Relaxed crystal structures

Li2MnF6 (P-3m1), relaxed in r2SCAN:
{"group": "P-3m1", "cell": {"a": 8.458, "c": 4.373}, "sites": [["Li", "6g", 0.3429, 0, 0], ["Mn", "1a", 0, 0, 0], ["Mn", "2d", "1/3", "2/3", 0.4927], ["F", "6i", 0.1048, 0.8952, 0.2186], ["F", "6i", 0.2321, 0.7679, 0.7285], ["F", "6i", 0.4353, 0.5647, 0.2525]]}

Li2MnF6 (I41/amd), relaxed in r2SCAN:
{"group": "I4_1/amd", "origin": 1, "cell": {"a": 6.608, "c": 18.278}, "sites": [["Mn", "4a", 0, 0, 0], ["Li", "8e", 0, 0, 0.1964], ["F", "8e", 0, 0, 0.0987], ["F", "16h", 0, 0.2269, 0.2506]]}

Li2MnF6 (P6222), relaxed in r2SCAN:
{"group": "P6_222", "cell": {"a": 9.653, "c": 8.193}, "sites": [["Mn", "3c", 0.5, 0, 0], ["Li", "6j", 0.2381, 0.4762, 0.5], ["F", "6i", 0.6097, 0.2194, 0], ["F", "12k", 0.3759, 0.0145, 0.155]]}

Li2MnF6 (Im-3), relaxed in r2SCAN:
{"group": "Im-3", "cell": {"a": 12.584}, "sites": [["Mn", "6b", 0, 0.5, 0.5], ["Li", "12e", 0.2158, 0, 0.5], ["F", "12e", 0.356, 0, 0.5], ["F", "24g", 0, 0.4026, 0.1056]]}

Li2MnF6 (I4122), relaxed in r2SCAN:
{"group": "I4_122", "cell": {"a": 10.014, "c": 9.375}, "sites": [["Mn", "4a", 0, 0, 0], ["Li", "8f", 0.027, 0.25, 0.125], ["F", "8d", 0.1298, 0.1298, 0], ["F", "16g", -0.0818, 0.0977, 0.1348]]}

Li2MnF6 (R32), relaxed in r2SCAN:
{"group": "R32", "cell": {"a": 14.875, "c": 13.281}, "sites": [["Mn", "9d", 0.1992, 0, 0], ["Li", "9d", 0.8302, 0, 0], ["Li", "9e", 0.4117, 0, 0.5], ["F", "18f", 0.2594, 0.1229, 0.0702], ["F", "18f", 0.1424, 0.0564, -0.0792], ["F", "18f", 0.2635, -0.0418, 0.0864]]}

Li2MnF6 (I-42d), relaxed in r2SCAN:
{"group": "I-42d", "cell": {"a": 6.297, "c": 16.05}, "sites": [["Mn", "4a", 0, 0, 0], ["Li", "8d", 0.1737, 0.25, 0.125], ["F", "8c", 0, 0, 0.1138], ["F", "16e", 0.1991, 0.2046, 0.0082]]}
